Relaxed structures from a DFT study of the reaction B-N + H2 → B-H + H-N of one molecule with one B-N bond in amorphous SiBCN with 8% H (modelled as Si28B24N54C8H10)

They can include metastable forms, forms that only their symmetry keeps from distorting, and reference structures, such as a clean host or a free molecule. Many lattices were held, and may come from another functional. Learned potentials proposed many of the starting structures, and made any amorphous part.

A cell of the film with the gas or its products, at a minimum along the reaction's path (24 B, 8 C, 12 H, 54 N and 28 Si atoms), relaxed in r2SCAN+rVV10:
126
Lattice="11.104 -0.0794 -0.009 -0.0814 11.1302 0.3757 -0.0096 0.3697 10.8631" pbc="T T T"
N 10.929 7.202 0.245
Si 5.94 3.811 0.308
N 5.637 5.463 0.336
C 2.498 7.53 0.46
N 9.088 8.935 0.533
N 3.833 10.111 0.51
B 8.143 7.803 0.723
N 10.762 3.405 0.755
N 2.295 4.781 0.803
H 7.096 1.475 1.171
N 10.938 10.306 1.163
H 5.494 5.781 1.306
B 2.245 6.15 1.268
Si 5.746 8.277 1.278
B 9.463 10.138 1.278
C 2.078 1.723 1.387
Si 3.838 2.208 1.388
Si 1.293 3.441 1.434
B 4.809 10.758 1.416
Si 2.92 8.976 1.607
N 4.605 0.771 1.847
Si 10.771 6.528 1.822
N 7.199 7.482 1.833
N 6.159 3.306 1.949
B 9.943 3.754 1.94
C 5.977 9.942 1.924
N 8.849 11.118 2.147
B 6.606 1.955 2.161
N 9.64 5.147 2.218
N 1.34 6.389 2.408
B 0.459 9.957 2.384
C 4.302 8.126 2.484
N 1.907 10.018 2.619
Si 2.005 0.544 2.846
N 3.915 3.288 2.775
B 5.107 4.102 2.763
N 10.062 7.622 2.821
Si 7.348 10.62 2.879
N 9.834 2.73 3.08
H 7.458 3.702 3.136
B 5.004 9.352 3.114
N 5.246 5.387 3.175
Si 9.989 0.147 3.258
B 0.11 2.393 3.311
N 1.13 3.431 3.252
N 0.401 1.04 3.447
B 8.674 5.33 3.361
B 9.609 8.853 3.383
C 6.68 1.034 3.502
N 10.669 9.756 3.545
Si 4.826 0.58 3.61
Si 7.388 7.518 3.627
Si 4.499 6.753 3.716
B 1.591 6.587 3.818
N 7.905 4.26 3.871
C 8.15 9.13 3.881
Si 2.743 2.936 3.957
B 10.013 6.805 4.015
N 3.132 1.174 4.075
N 8.636 6.45 4.297
N 4.786 10.005 4.407
N 2.91 6.548 4.545
N 5.907 7.523 4.546
N 8.893 0.174 4.597
B 7.786 1.179 4.62
Si 9.098 3.249 4.576
C 0.261 6.442 4.66
H 5.906 4.035 4.994
B 8.093 10.019 5.124
Si 0.655 4.61 5.161
N 2.335 3.894 5.33
N 8.078 2.248 5.532
Si 5.636 8.912 5.529
N 10.278 3.838 5.682
N 5.9 3.539 5.895
Si 2.902 5.424 5.876
H 0.822 9.206 6.138
N 7.056 9.767 6.083
B 7.299 3.22 6.253
Si 0.199 6.949 6.475
N 4.354 5.356 6.717
N 1.248 5.537 6.781
H 8.976 6.709 6.766
B 5.069 4.055 6.907
N 4.822 8.256 6.874
N 0.764 8.552 6.919
H 6.995 10.3 6.948
N 9.815 6.268 7.149
Si 9.666 4.525 7.213
N 7.991 4.021 7.322
H 4.138 8.848 7.35
Si 4.908 6.71 7.655
H 4.612 0.993 7.876
B 1.062 4.843 8.109
N 5.368 3.511 8.242
N 10.887 4.138 8.463
Si 6.812 4.465 8.54
N 6.337 6.18 8.498
Si 1.198 8.966 8.564
N 4.294 1.232 8.816
N 2.28 5.088 8.839
B 2.459 6.512 8.868
N 3.744 7.05 8.869
N 2.835 9.647 9.005
N 1.264 7.33 9.13
B 4.682 2.588 9.182
H 8.548 7.496 9.613
N -0.065 9.706 9.602
N 10.38 1.514 9.726
H 9.367 1.434 9.835
N 1.785 0.67 9.924
Si 10.995 3.143 9.932
Si 3.175 11.1 9.893
Si 3.749 8.371 9.973
N 1.587 3.076 10.105
N 7.29 3.953 10.106
Si 6.354 6.9 10.097
Si 2.812 4.284 10.222
N 7.992 7.296 10.445
N 5.435 8.369 10.428
Si 0.131 11.254 10.402
H 8.1 4.44 10.503
B 1.15 7.591 10.548
C 4.368 3.29 10.596
B 10.318 8.814 10.664
B 1.857 1.83 10.774

A cell of the film after the reaction (24 B, 8 C, 12 H, 54 N and 28 Si atoms), relaxed in r2SCAN+rVV10:
126
Lattice="11.104 -0.0794 -0.009 -0.0814 11.1302 0.3757 -0.0096 0.3697 10.8631" pbc="T T T"
N 10.92 7.192 0.238
Si 5.911 3.842 0.305
N 5.587 5.496 0.3
C 2.493 7.529 0.449
N 9.085 8.934 0.518
N 3.827 10.118 0.49
B 8.13 7.813 0.7
N 10.754 3.358 0.755
N 2.269 4.78 0.794
N 10.938 10.302 1.145
Si 5.731 8.314 1.246
H 5.462 5.821 1.268
B 2.23 6.149 1.258
B 9.463 10.135 1.263
C 2.085 1.73 1.379
Si 3.86 2.225 1.4
Si 1.288 3.429 1.437
B 4.789 10.779 1.409
H 7.828 2.065 1.61
Si 2.918 8.986 1.587
Si 10.758 6.513 1.815
N 7.172 7.5 1.796
N 4.552 0.754 1.861
N 6.081 3.348 1.924
B 9.942 3.698 1.938
C 5.978 9.976 1.897
N 8.852 11.123 2.123
N 9.649 5.098 2.21
B 6.931 2.294 2.371
N 1.323 6.388 2.4
B 0.459 9.955 2.365
C 4.303 8.152 2.473
N 1.905 10.017 2.604
B 5.063 4.127 2.748
Si 2.031 0.542 2.829
N 3.874 3.317 2.787
N 10.02 7.591 2.812
Si 7.344 10.661 2.855
N 9.851 2.7 3.104
B 5.01 9.384 3.095
Si 9.997 0.145 3.24
N 5.255 5.396 3.206
B 0.125 2.372 3.329
N 1.124 3.425 3.261
B 8.646 5.258 3.29
N 0.419 1.019 3.443
B 9.593 8.841 3.36
C 6.7 1.111 3.503
N 10.657 9.739 3.513
Si 4.85 0.62 3.594
Si 7.356 7.531 3.58
Si 4.485 6.77 3.712
N 7.912 4.129 3.77
B 1.555 6.575 3.811
C 8.135 9.135 3.855
Si 2.723 2.928 3.968
B 9.942 6.751 3.989
N 3.137 1.181 4.079
N 8.541 6.394 4.211
H 7.149 4.519 4.324
N 4.828 10.041 4.392
N 2.883 6.543 4.533
N 5.893 7.541 4.531
N 8.907 0.158 4.591
B 7.792 1.149 4.639
Si 9.097 3.2 4.583
C 0.21 6.412 4.647
H 5.71 3.453 4.979
B 8.099 10.006 5.109
Si 0.637 4.591 5.171
N 2.321 3.882 5.345
Si 5.64 8.929 5.513
N 8.079 2.217 5.563
N 10.27 3.799 5.7
Si 2.895 5.416 5.863
N 5.847 3.315 5.98
H 0.781 9.194 6.126
N 7.071 9.758 6.08
B 7.275 3.12 6.329
Si 0.166 6.935 6.461
N 4.378 5.339 6.673
N 1.231 5.536 6.775
H 8.938 6.696 6.786
N 4.813 8.258 6.847
B 5.048 4.024 6.926
N 0.733 8.538 6.907
H 7.024 10.28 6.952
N 9.785 6.244 7.14
Si 9.646 4.5 7.216
N 7.958 4.001 7.338
H 4.127 8.844 7.326
Si 4.906 6.71 7.627
H 4.609 1.026 7.86
B 1.046 4.842 8.105
N 5.343 3.577 8.287
N 10.872 4.135 8.467
N 6.342 6.207 8.475
Si 1.186 8.958 8.549
Si 6.802 4.495 8.561
N 4.29 1.25 8.804
N 2.272 5.082 8.826
N 3.736 7.049 8.836
B 2.452 6.507 8.851
N 2.823 9.648 8.984
N 1.259 7.325 9.122
B 4.672 2.602 9.194
H 8.54 7.492 9.595
N -0.07 9.697 9.591
N 10.371 1.5 9.705
H 9.361 1.42 9.84
N 1.782 0.668 9.914
Si 10.99 3.125 9.926
Si 3.736 8.371 9.946
Si 3.171 11.104 9.874
N 1.581 3.067 10.09
N 7.275 3.979 10.123
Si 6.337 6.926 10.076
Si 2.796 4.28 10.216
N 7.979 7.304 10.425
N 5.422 8.397 10.397
Si 0.131 11.249 10.386
H 8.094 4.434 10.535
B 1.144 7.587 10.54
C 4.352 3.3 10.598
B 10.313 8.808 10.654
B 1.859 1.828 10.77
